Relaxed point defects in Na2SnSe3 (Cc)

Each is one defect in a periodic cell, named by the atoms that it adds and removes. Nearby atoms may have rearranged, and its site needn't be the most stable one. Unless it was free, the lattice is the bulk crystal's, which may come from another functional.

One Se vacancy (Na16Se23Sn8, charge -2), relaxed in r2SCAN+rVV10:
47
Lattice="4.3557 7.5612 -6.6316 4.3557 -7.5612 -6.6316 -9.9621 0 -6.7033" pbc="T T T"
Se -0.556 0.847 -17.673
Sn 1.232 -0.407 -16.448
Se -2.913 -0.915 -14.427
Se 0.989 -0.338 -13.895
Se -1.105 -4.724 -13.575
Sn -1.417 0.946 -13.58
Se 6.251 -0.796 -13.464
Na 3.658 0.434 -13.076
Na -3.413 -3.272 -13.004
Na -3.666 4.304 -12.979
Se -4.948 0.917 -11.205
Se 2.133 4.505 -11.079
Se 2.232 -2.857 -11.045
Se -0.973 0.434 -10.893
Na -0.486 -3.956 -10.778
Na 6.756 -0.429 -10.531
Na -0.398 3.298 -10.376
Se -0.866 -6.839 -10.334
Se 4.036 0.808 -10.278
Se -3 4.659 -10.275
Se -3.204 -2.931 -10.194
Sn -3.24 -0.421 -9.977
Sn 3.953 3.272 -9.873
Sn 3.812 -4.333 -9.823
Na 1.518 -0.476 -9.656
Na -5.471 3.257 -9.669
Na -5.611 -4.259 -9.544
Se 0.013 -4.969 -8.082
Se -7.117 -1.298 -8.071
Se -0.188 3.069 -7.585
Na -2.071 -3.079 -7.43
Se -3.058 -0.222 -7.42
Se 4.024 -4.227 -7.276
Na 4.386 0.076 -7.313
Se 3.852 3.175 -7.249
Na -2.86 4.166 -7.23
Se 1.694 -0.995 -6.914
Sn -5.611 0.28 -6.474
Sn 1.645 4.311 -6.5
Sn 1.503 -3.555 -6.409
Na -0.545 0.561 -6.37
Na 2.335 -0.204 -4.077
Se 1.859 4.053 -3.938
Se 1.847 -3.083 -3.565
Se -0.404 0.762 -3.585
Na -2.801 -0.6 -3.005
Na 0.364 0.296 -0.691

One Se vacancy (Na16Se23Sn8, charge -3, atomic moments summing to 0.6 μB), loosely relaxed in r2SCAN+rVV10:
47
Lattice="4.3557 7.5612 -6.6316 4.3557 -7.5612 -6.6316 -9.9621 0 -6.7033" pbc="T T T"
Se -0.551 0.878 -17.662
Sn 1.238 -0.377 -16.428
Se -2.856 -0.918 -14.41
Se 1.014 -0.306 -13.872
Se -1.088 -4.792 -13.632
Se 6.327 -0.855 -13.482
Sn -1.398 0.965 -13.541
Na -3.394 -3.325 -13.038
Na 3.73 0.422 -13.033
Na -3.6 4.288 -12.961
Se 2 4.579 -11.35
Se -4.922 0.937 -11.223
Se 2.157 -2.918 -11.055
Se -0.963 0.512 -10.856
Na -0.521 -4.027 -10.805
Se 6.098 -3.378 -10.459
Na 6.686 -0.321 -10.516
Na -0.379 3.396 -10.377
Se 4.011 0.893 -10.254
Se -0.845 -6.843 -10.24
Se -3.189 -2.938 -10.249
Se -3.026 4.681 -10.239
Sn -3.232 -0.417 -9.978
Sn 3.755 -4.344 -9.79
Sn 3.779 3.413 -9.764
Na 1.553 -0.47 -9.725
Na -5.552 3.295 -9.732
Na -5.619 -4.179 -9.531
Se 0.046 -4.974 -8.059
Se -7.104 -1.34 -8.129
Se -0.119 3.084 -7.578
Na -2.108 -3.138 -7.528
Se -3.054 -0.318 -7.423
Na 4.406 0.058 -7.351
Na -2.853 4.144 -7.256
Se 3.993 -4.237 -7.245
Se 1.689 -0.949 -6.97
Se 3.908 3.024 -6.893
Sn -5.602 0.195 -6.454
Sn 1.477 -3.485 -6.42
Na -0.581 0.569 -6.374
Sn 1.736 4.255 -6.417
Na 2.379 -0.253 -4.119
Se 1.863 -3.118 -3.734
Se -0.383 0.758 -3.579
Na -2.777 -0.697 -3.047
Na 0.4 0.259 -0.685

One Sn vacancy (Na16Se24Sn7, charge -4), relaxed in r2SCAN+rVV10:
47
Lattice="4.3557 7.5612 -6.6316 4.3557 -7.5612 -6.6316 -9.9621 0 -6.7033" pbc="T T T"
Se -0.55 0.882 -17.805
Sn 1.026 -0.499 -16.419
Se -3.096 -1.401 -14.745
Se 1.143 -0.234 -13.972
Se -0.875 -4.476 -13.505
Se 6.118 -0.871 -13.453
Se -1.216 2.938 -13.491
Na -3.285 4.59 -13.184
Na 3.692 0.531 -13.12
Na -3.513 -3.537 -12.964
Se -4.923 0.701 -11.071
Se 2.144 4.609 -11.075
Se 2.219 -3.043 -10.996
Na -0.631 3.104 -10.815
Na 6.702 -0.029 -10.667
Se -0.932 -7.18 -10.633
Na -0.522 -4.027 -10.574
Se -0.829 0.118 -10.636
Se -3.305 4.626 -10.356
Se 3.93 0.795 -10.259
Se -3.279 -3.09 -10.221
Se 6.309 -2.861 -9.95
Sn -3.078 -0.597 -9.975
Sn 4.061 -4.257 -9.869
Sn 3.803 3.256 -9.86
Na -5.574 3.111 -9.678
Na 1.594 -0.645 -9.617
Na -5.591 -4.534 -9.498
Se -0.073 3.124 -7.957
Se -7.26 -0.431 -7.797
Se -0.212 -4.437 -7.686
Na -2.573 4.447 -7.373
Se -3.132 -0.426 -7.313
Na 4.759 0.462 -7.298
Se 4.058 3.466 -7.328
Se 3.851 -4.36 -7.243
Na -3.063 -3.53 -7.237
Se 1.922 -0.761 -6.831
Sn 1.618 -3.229 -6.568
Sn -5.376 0.61 -6.573
Na -0.566 0.718 -6.614
Sn 1.575 4.132 -6.297
Se 1.865 -3.517 -3.993
Na 2.48 -0.504 -3.946
Se -0.226 0.821 -3.689
Na -2.733 -0.6 -2.988
Na -0.001 0.268 -0.605

One Sn vacancy (Na16Se24Sn7, charge -3, atomic moments summing to 0.6 μB), loosely relaxed in r2SCAN+rVV10:
47
Lattice="4.3557 7.5612 -6.6316 4.3557 -7.5612 -6.6316 -9.9621 0 -6.7033" pbc="T T T"
Se -0.529 0.939 -17.913
Sn 1.055 -0.387 -16.497
Se -3.081 -1.338 -14.758
Se 0.959 0.11 -14.055
Na 1.654 -3.061 -13.901
Se -1.017 -4.617 -13.6
Se 6.141 -0.878 -13.46
Se -0.888 2.924 -13.498
Na 3.654 0.451 -13.117
Na -3.523 -3.465 -12.966
Na -3.362 4.113 -12.98
Se -4.973 0.733 -11.101
Se 2.182 4.636 -11.062
Se 2.17 -2.942 -10.931
Se -0.891 0.236 -10.914
Na 6.671 0.042 -10.703
Na -0.476 3.213 -10.677
Na -0.503 -4.131 -10.627
Se 3.847 0.753 -10.274
Se -3.207 -3.029 -10.233
Se -3.223 4.68 -10.213
Se 6.286 -2.791 -9.961
Sn -3.064 -0.52 -10.047
Sn 3.805 3.213 -9.869
Sn 4.031 -4.168 -9.827
Na -5.59 3.192 -9.767
Na -5.533 -4.456 -9.578
Na 1.405 -0.515 -9.577
Se -0.18 3.153 -7.847
Se -0.135 -4.558 -7.709
Se -7.12 -0.961 -7.72
Se -3.062 -0.373 -7.38
Na -2.745 -3.415 -7.288
Na 4.568 0.268 -7.332
Se 3.996 3.362 -7.326
Se 3.867 -4.319 -7.214
Se 1.788 -0.772 -6.791
Sn 1.611 -3.252 -6.567
Sn -5.39 0.469 -6.642
Na -0.619 0.795 -6.418
Sn 1.554 4.15 -6.264
Se -5.228 0.349 -4.054
Se 1.855 -3.555 -3.987
Na 2.445 -0.508 -3.877
Se -0.194 0.9 -3.595
Na -2.682 -0.577 -2.968
Na 0.128 0.143 -0.653

One interstitial Se atom (Na16Se25Sn8, charge -2), relaxed in r2SCAN+rVV10:
49
Lattice="4.3557 7.5612 -6.6316 4.3557 -7.5612 -6.6316 -9.9621 0 -6.7033" pbc="T T T"
Se -0.614 0.886 -17.873
Na -2.899 -0.631 -17.183
Sn 0.984 -0.515 -16.621
Se -2.506 -1.063 -14.234
Se 1.339 0.08 -14.132
Na 1.502 -3.043 -13.879
Na -5.25 0.117 -13.842
Se -1.046 -4.646 -13.586
Se -1.346 3.033 -13.462
Se 6.263 -0.679 -13.38
Sn -1.045 0.584 -13.074
Na -3.785 4.384 -13.046
Na -3.449 -3.399 -12.84
Na 3.845 0.551 -12.578
Se 1.625 1.915 -11.283
Se 2.024 -2.833 -11.014
Se -5.141 0.448 -11.021
Na -0.491 -4.222 -10.551
Na -0.299 3.932 -10.64
Se -0.988 0.201 -10.496
Sn 3.65 3.075 -10.155
Se -3.325 4.558 -10.238
Se -3.231 -3.311 -10.062
Sn 3.829 -4.213 -10.037
Sn -3.295 -0.816 -9.937
Se 4.764 0.745 -9.871
Na -5.607 2.928 -9.757
Na 2.069 -0.346 -9.701
Na -5.77 -4.507 -9.629
Se -7.321 -0.832 -7.799
Se 0.028 -4.704 -7.724
Se -0.275 3.357 -7.741
Se 4.05 -3.956 -7.452
Se 3.788 3.198 -7.457
Se -3.204 -0.547 -7.333
Se 1.762 -0.688 -6.951
Na -2.665 -3.703 -6.941
Sn 1.659 -3.173 -6.653
Sn -5.507 0.438 -6.7
Sn 1.689 4.403 -6.664
Na -0.676 0.725 -6.609
Se -1.662 -2.262 -4.362
Se 1.867 -3.494 -4.141
Se -5.328 0.198 -4.118
Se 1.892 4.076 -4.069
Na 2.077 -0.571 -4
Se -0.54 0.885 -3.749
Na -2.891 -0.27 -2.802
Na 0.111 0.564 -0.779

One interstitial Se atom (Na16Se25Sn8, charge -1, atomic moments summing to 0.6 μB), relaxed in r2SCAN+rVV10:
49
Lattice="4.3557 7.5612 -6.6316 4.3557 -7.5612 -6.6316 -9.9621 0 -6.7033" pbc="T T T"
Se -0.597 0.953 -17.847
Na -2.86 -0.641 -17.176
Sn 0.978 -0.474 -16.603
Se -2.501 -1.066 -14.255
Se 1.345 0.087 -14.1
Na 1.495 -3.039 -13.863
Na -5.255 0.035 -13.853
Se -1.037 -4.671 -13.571
Se 6.301 -0.696 -13.368
Se -1.322 3.044 -13.439
Sn -1.061 0.583 -13.1
Na -3.759 4.392 -13.009
Na -3.443 -3.4 -12.882
Na 3.866 0.615 -12.641
Se 1.671 2.217 -11.251
Se -5.033 0.528 -11.05
Se 2.011 -2.864 -10.992
Na -0.508 -4.273 -10.595
Na -0.521 3.984 -10.616
Se -0.944 0.225 -10.522
Se -3.422 4.604 -10.197
Se -3.226 -3.275 -10.112
Sn 3.804 -4.258 -10.029
Sn 3.819 3.025 -10.023
Sn -3.254 -0.789 -9.932
Se 4.687 0.616 -9.919
Na 1.952 -0.311 -9.729
Na -5.655 2.942 -9.725
Na -5.765 -4.442 -9.604
Se 0.009 -4.705 -7.758
Se -7.276 -0.871 -7.828
Se -0.28 3.347 -7.754
Se 4.031 -4.006 -7.447
Se 3.816 3.185 -7.383
Se -3.162 -0.55 -7.331
Na -2.714 -3.701 -7.113
Se 1.759 -0.708 -6.95
Sn 1.643 -3.191 -6.687
Sn -5.486 0.414 -6.706
Sn 1.664 4.397 -6.663
Na -0.668 0.752 -6.592
Se -1.795 -2.441 -4.343
Se 1.843 -3.461 -4.13
Se -5.314 0.114 -4.124
Se 1.85 4.037 -4.073
Na 2.196 -0.491 -4.011
Se -0.503 0.83 -3.734
Na -2.885 -0.265 -2.783
Na 0.168 0.521 -0.754

One interstitial Na atom (Na17Se24Sn8, charge +1), relaxed in r2SCAN+rVV10:
49
Lattice="4.3557 7.5612 -6.6316 4.3557 -7.5612 -6.6316 -9.9621 0 -6.7033" pbc="T T T"
Se -0.455 0.928 -17.732
Sn 1.097 -0.61 -16.592
Se -2.822 -0.612 -14.494
Se 1.234 -0.446 -13.967
Se 6.318 -0.605 -13.503
Se -0.64 3.069 -13.481
Se -1.33 -4.529 -13.439
Sn -1.073 0.612 -13.267
Na -3.572 -2.906 -12.973
Na -3.227 4.225 -13.001
Na 3.685 -1.216 -12.533
Na 2.116 1.971 -12.508
Se -5.002 0.982 -11.207
Se 2.002 -3.141 -11.006
Se 2.209 4.547 -11.027
Se -0.917 0.532 -10.665
Se 6.12 -3.124 -10.597
Na 6.737 0.052 -10.637
Na -0.629 -4.368 -10.53
Na -0.533 3.623 -10.489
Se 3.771 0.706 -10.298
Se -3.146 -2.772 -10.201
Se -3.331 4.473 -10.206
Sn -3.296 -0.303 -9.981
Sn 3.9 -4.331 -9.926
Sn 3.932 3.178 -9.898
Na -5.415 -4.287 -9.602
Na 1.403 -0.771 -9.582
Na -5.814 3.23 -9.63
Se -7.042 -0.963 -7.837
Se -0.117 -4.731 -7.657
Se -0.062 3.426 -7.626
Na -2.292 -2.728 -7.388
Se -3.052 0.165 -7.428
Se 4.013 -4.133 -7.328
Na 4.396 0.279 -7.327
Se 4.131 3.33 -7.312
Na -2.966 3.935 -7.279
Se 1.717 -0.869 -6.817
Sn 1.634 -3.356 -6.606
Sn -5.527 0.556 -6.621
Sn 1.917 4.48 -6.59
Na -0.435 0.909 -6.41
Se -5.208 0.108 -4.078
Se 1.944 -3.665 -4.021
Na 2.482 -0.476 -3.963
Se -0.175 0.787 -3.625
Na -2.604 -0.535 -3.036
Na 0.367 0.387 -0.638

Se in place of one Na atom (Na15Se25Sn8, charge +1), loosely relaxed in r2SCAN+rVV10:
48
Lattice="4.3557 7.5612 -6.6316 4.3557 -7.5612 -6.6316 -9.9621 0 -6.7033" pbc="T T T"
Se -0.674 0.435 -17.947
Sn 1.093 -0.691 -16.598
Se -2.88 -0.717 -14.46
Se 1.175 -0.352 -14.017
Se -1.028 3.051 -13.656
Se -0.939 -4.294 -13.525
Se 6.158 -0.69 -13.461
Sn -1.171 0.598 -13.287
Na -3.439 4.446 -13.055
Na -3.386 -3.032 -12.987
Na 3.682 0.644 -12.966
Se -5.046 0.775 -11.096
Se 2.219 4.637 -11.072
Se 2.194 -3.27 -11.047
Se -0.957 0.305 -10.695
Na -0.329 3.32 -10.67
Se -0.998 -7.09 -10.63
Na 6.568 -0.365 -10.564
Na -0.535 -4.052 -10.545
Se -3 4.423 -10.261
Se -3.242 -3.035 -10.186
Se 3.871 0.743 -10.178
Sn -3.318 -0.558 -9.964
Na -5.564 -4.664 -9.885
Sn 3.846 3.216 -9.868
Sn 3.961 -4.296 -9.679
Na 1.546 -0.797 -9.701
Na -5.497 3.206 -9.717
Se -7.228 -0.584 -7.777
Se -0.016 -4.587 -7.744
Se 0.049 3.015 -7.747
Na -2.65 -3.454 -7.278
Se -3.256 -0.353 -7.335
Na 4.386 0.312 -7.255
Se 4.034 3.389 -7.271
Na -2.531 4.213 -7.323
Se 4.006 -3.86 -7.167
Se 1.558 -0.67 -6.858
Sn -5.439 0.827 -6.563
Sn 1.728 4.366 -6.554
Sn 1.571 -3.144 -6.537
Na -0.789 0.752 -6.24
Se 1.859 -3.487 -3.96
Na 2.376 -0.503 -4.035
Se 1.895 4.124 -3.944
Se -0.226 0.665 -3.167
Na -2.868 -0.636 -2.981
Se 0.369 -0.019 -0.805

Se in place of one Na atom (Na15Se25Sn8, charge -1), loosely relaxed in r2SCAN+rVV10:
48
Lattice="4.3557 7.5612 -6.6316 4.3557 -7.5612 -6.6316 -9.9621 0 -6.7033" pbc="T T T"
Se -0.382 0.84 -18.197
Sn 0.843 -0.435 -16.229
Se -2.781 -0.834 -14.392
Se -4.587 -6.403 -14.082
Se -1.144 2.995 -13.569
Se 6.207 -0.832 -13.491
Se -0.828 -4.596 -13.437
Se 1.179 -0.488 -13.425
Na -3.348 -3.393 -13.104
Sn -1.158 0.525 -13.088
Na 3.805 0.513 -12.95
Na -3.553 4.526 -12.827
Se 2.254 -2.741 -11.129
Se 2.212 4.511 -11.098
Se -5.241 0.586 -11.035
Na 6.926 -0.439 -10.689
Na -0.33 -4.105 -10.578
Na -0.559 3.618 -10.63
Se -1.223 0.472 -10.467
Se -0.94 -7.273 -10.414
Se -3.19 -3.145 -10.271
Se 4.131 0.728 -10.175
Se -3.226 4.612 -10.055
Sn 3.819 -4.292 -10.008
Sn -3.48 -0.701 -9.891
Sn 3.94 3.194 -9.912
Na -5.605 -4.618 -9.825
Na 1.523 -0.354 -9.789
Na -5.51 3.019 -9.617
Se 0.065 2.933 -7.867
Se -0.041 -4.631 -7.755
Se -7.295 -0.633 -7.678
Se 3.966 -3.944 -7.404
Na -2.728 -3.641 -7.301
Se -3.355 -0.658 -7.271
Se 4.066 3.36 -7.313
Na -2.524 4.118 -7.267
Na 4.509 0.303 -7.246
Se 1.665 -0.695 -6.967
Sn 1.599 -3.162 -6.639
Na -0.827 0.561 -6.65
Sn 1.71 4.284 -6.6
Sn -5.469 0.549 -6.317
Se 1.883 -3.361 -4.034
Na 1.994 -0.321 -3.999
Se 1.915 3.972 -4.017
Se -0.638 0.857 -3.908
Na -2.721 -0.681 -2.98

Se in place of one Na atom (Na15Se25Sn8, charge +2, atomic moments summing to 0.6 μB), loosely relaxed in r2SCAN+rVV10:
48
Lattice="4.3557 7.5612 -6.6316 4.3557 -7.5612 -6.6316 -9.9621 0 -6.7033" pbc="T T T"
Se -0.711 0.538 -17.855
Sn 1.115 -0.68 -16.59
Se -2.883 -0.708 -14.471
Se 1.158 -0.391 -14.016
Se -0.972 3.039 -13.618
Se -0.965 -4.306 -13.543
Se 6.271 -0.747 -13.484
Sn -1.179 0.589 -13.269
Na -3.392 4.363 -13.085
Na -3.41 -3.018 -12.996
Na 3.701 0.597 -12.99
Se 2.218 -3.215 -11.094
Se -5.115 0.741 -11.058
Se 2.247 4.658 -11.122
Se -0.991 0.33 -10.672
Na -0.296 3.341 -10.667
Se -1.012 -7.033 -10.59
Na -0.519 -3.972 -10.566
Na 6.508 -0.365 -10.555
Se -3.006 4.449 -10.302
Se -3.225 -3.036 -10.2
Se 3.835 0.728 -10.203
Sn -3.346 -0.567 -9.969
Sn 3.833 3.202 -9.907
Na -5.562 -4.562 -9.81
Sn 3.957 -4.303 -9.749
Na 1.512 -0.789 -9.716
Na -5.488 3.202 -9.73
Se 0.012 -4.652 -7.795
Se -7.349 -0.527 -7.711
Se 0.072 2.982 -7.742
Na -2.531 4.174 -7.353
Na -2.611 -3.518 -7.308
Se -3.335 -0.418 -7.321
Se -9.548 0.333 -7.274
Na 4.396 0.353 -7.254
Se 4.073 3.4 -7.311
Se 4.005 -3.951 -7.197
Se 1.599 -0.724 -6.886
Sn 1.56 -3.195 -6.552
Sn -5.433 0.835 -6.515
Sn 1.771 4.297 -6.539
Na -0.787 0.671 -6.253
Na 2.309 -0.536 -4.051
Se 1.86 -3.534 -3.983
Se 1.91 4.126 -3.937
Se -0.234 0.69 -3.138
Na -2.852 -0.629 -3.011

Na in place of one Se atom (Na17Se23Sn8, charge +1), loosely relaxed in r2SCAN+rVV10:
48
Lattice="4.3557 7.5612 -6.6316 4.3557 -7.5612 -6.6316 -9.9621 0 -6.7033" pbc="T T T"
Se -0.789 0.065 -17.754
Sn 1.162 -0.805 -16.471
Se -3.03 -0.645 -14.401
Se 0.99 -0.532 -13.955
Sn -1.335 1.006 -13.567
Se -1.05 -4.387 -13.487
Se 6.146 -0.841 -13.483
Na 3.577 0.368 -13.065
Na -3.257 -2.807 -12.732
Na -4.401 5.215 -12.614
Se 2.148 4.549 -11.163
Se -5.217 0.65 -11.054
Se 2.305 -2.906 -11.043
Se -1.083 0.219 -10.892
Se -1.029 -7.09 -10.589
Na -0.358 -4.086 -10.568
Na 6.385 -0.618 -10.484
Na -5.452 -4.857 -10.365
Na -0.229 3.048 -10.437
Se -2.844 4.327 -10.401
Se 3.745 0.688 -10.274
Sn 3.85 3.142 -9.993
Sn 3.968 -4.313 -9.883
Sn -3.353 -0.499 -9.948
Se -3.258 -3.06 -9.797
Na -5.373 3.131 -9.687
Na 1.353 -0.595 -9.638
Se 0.298 -4.894 -7.803
Se -7.134 -0.808 -7.71
Se 0.014 2.861 -7.665
Na -5.006 -2.74 -7.384
Se 4.063 3.336 -7.396
Se 4.281 -3.92 -7.28
Na -1.449 -2.71 -7.308
Se -3.208 -0.18 -7.32
Na 4.262 0.282 -7.277
Na -2.583 4.077 -7.277
Na 4.472 -6.948 -7.247
Se 1.44 -0.962 -6.858
Sn 1.843 -3.412 -6.568
Sn 1.746 4.248 -6.593
Sn -5.555 0.719 -6.536
Na -0.734 0.686 -6.143
Se 1.927 -3.615 -3.963
Se 2.004 3.935 -4.019
Na 2.156 -0.518 -3.915
Se -0.452 0.761 -3.411
Na -2.872 -0.65 -3.01

Na in place of one Se atom (Na17Se23Sn8, charge -1), relaxed in r2SCAN+rVV10:
48
Lattice="4.3557 7.5612 -6.6316 4.3557 -7.5612 -6.6316 -9.9621 0 -6.7033" pbc="T T T"
Se -0.406 0.698 -17.704
Sn 1.761 -0.054 -16.465
Na -1.484 2.905 -16.334
Se -2.936 -0.881 -14.417
Se 1.157 -0.323 -13.703
Se -0.973 -4.362 -13.456
Se 6.108 -0.791 -13.514
Se -1.316 2.855 -13.498
Sn -1.202 0.358 -13.16
Na -3.485 -3.247 -12.968
Na 3.716 0.665 -12.99
Na -3.683 4.602 -12.92
Na -0.783 5.372 -12.416
Se 2.334 -2.836 -11.065
Se 1.918 4.504 -11.052
Se -4.963 0.948 -11.039
Na -0.563 -3.359 -10.671
Na 6.911 -0.472 -10.583
Se -1.055 -0.068 -10.575
Na -0.594 2.886 -10.424
Se -2.722 4.871 -10.262
Se -3.524 -3.09 -10.156
Se 4.117 0.84 -10.22
Sn 3.803 3.289 -9.952
Sn 3.886 -4.358 -9.905
Sn -3.514 -0.611 -9.76
Na 1.676 -0.429 -9.721
Na -5.205 3.431 -9.622
Se -0.02 -4.539 -7.902
Se -6.999 -0.747 -7.786
Se -0.078 2.861 -7.593
Na -2.749 -3.714 -7.38
Se 3.957 3.456 -7.354
Se 3.982 -4.205 -7.297
Na -2.616 4.301 -7.293
Se -3.23 -0.356 -7.227
Na 4.56 0.453 -7.201
Se 1.84 -0.718 -6.925
Sn 1.67 -3.188 -6.67
Sn 1.619 4.303 -6.546
Na -0.662 0.404 -6.331
Sn -5.561 0.74 -6.156
Se 1.733 -3.258 -4.047
Se 1.949 3.978 -3.986
Na 2.362 -0.199 -3.87
Se -0.481 0.715 -3.528
Na -3.04 -0.468 -3.052
Na 0.285 0.311 -0.584

Na in place of one Sn atom (Na17Se24Sn7, charge -3), relaxed in r2SCAN+rVV10:
48
Lattice="4.3557 7.5612 -6.6316 4.3557 -7.5612 -6.6316 -9.9621 0 -6.7033" pbc="T T T"
Se -0.535 0.884 -17.769
Sn 0.982 -0.555 -16.386
Se -2.876 -1.296 -14.726
Na -5.124 0.214 -13.966
Se 1.338 -0.394 -13.926
Se 6.206 -0.709 -13.553
Se -1.089 3.099 -13.494
Se -0.968 -4.521 -13.441
Na -1.306 0.378 -13.107
Na -3.323 4.539 -13.12
Na -3.512 -3.296 -13.003
Na 3.766 0.612 -13.047
Se 2.083 -3.101 -11.044
Se -4.925 0.872 -11.004
Se 2.163 4.602 -11.037
Na -0.621 3.337 -10.768
Se -0.997 -7.227 -10.588
Se 6.134 -3.2 -10.625
Na 6.762 -0.199 -10.565
Na -0.585 -4.168 -10.545
Se -3.32 4.571 -10.306
Se -3.251 -2.979 -10.226
Se -0.911 0.405 -10.162
Se 3.974 0.766 -10.214
Sn 3.899 -4.372 -9.968
Sn 3.846 3.228 -9.891
Sn -3.201 -0.504 -9.826
Na 1.594 -0.68 -9.677
Na -5.731 3.364 -9.556
Na -5.562 -4.455 -9.542
Se -0.016 3.089 -7.856
Se -7.254 -0.574 -7.827
Se -0.141 -4.459 -7.688
Na -2.656 4.27 -7.372
Se 3.918 -4.334 -7.344
Na -2.908 -3.468 -7.257
Se 4.057 3.43 -7.31
Se -3.239 -0.465 -7.186
Se 1.977 -0.77 -6.867
Na -0.577 0.568 -6.727
Sn 1.681 -3.227 -6.583
Sn 1.687 4.358 -6.603
Sn -5.493 0.578 -6.522
Se 1.872 -3.451 -3.996
Na 2.465 -0.393 -3.97
Se -0.295 0.737 -3.77
Na -2.762 -0.541 -3.087
Na 0.112 0.342 -0.614

Na in place of one Sn atom (Na17Se24Sn7, charge -2, atomic moments summing to 0.6 μB), loosely relaxed in r2SCAN+rVV10:
48
Lattice="4.3557 7.5612 -6.6316 4.3557 -7.5612 -6.6316 -9.9621 0 -6.7033" pbc="T T T"
Se -0.526 0.919 -17.827
Sn 0.971 -0.497 -16.412
Se -2.844 -1.173 -14.818
Se 1.195 -0.295 -13.933
Se 6.191 -0.667 -13.569
Se -0.995 -4.547 -13.519
Se -1.115 3.023 -13.484
Na 3.693 0.554 -13.06
Na -3.385 4.465 -13.076
Na -3.459 -3.222 -13.018
Na -1.398 0.345 -12.865
Se 2.101 -3.062 -11.066
Se -4.86 0.801 -11.056
Se 2.142 4.57 -11.055
Na 6.762 -0.097 -10.673
Na -0.586 3.357 -10.701
Se -1.008 -7.183 -10.576
Na -0.542 -4.173 -10.584
Se 6.165 -3.277 -10.61
Se -3.269 4.613 -10.285
Se -3.187 -2.97 -10.224
Se 3.968 0.753 -10.225
Sn 3.877 -4.373 -9.978
Se -0.914 0.481 -10.006
Sn 3.837 3.215 -9.899
Na 1.586 -0.679 -9.653
Sn -3.19 -0.509 -9.73
Na -5.638 3.256 -9.668
Na -5.542 -4.431 -9.564
Se -7.227 -0.693 -7.82
Se -0.005 3.096 -7.775
Se -0.088 -4.52 -7.702
Se 3.985 -4.254 -7.36
Na -2.65 4.335 -7.366
Na -2.852 -3.582 -7.26
Na 4.734 0.204 -7.314
Se 4.026 3.441 -7.303
Se -3.278 -0.524 -7.112
Se 1.946 -0.784 -6.849
Na -0.607 0.547 -6.714
Sn 1.694 -3.247 -6.581
Sn 1.695 4.421 -6.597
Sn -5.54 0.56 -6.514
Se 1.869 -3.487 -3.988
Na 2.481 -0.37 -3.969
Se -0.3 0.741 -3.772
Na -2.766 -0.536 -3.134
Na 0.152 0.359 -0.694
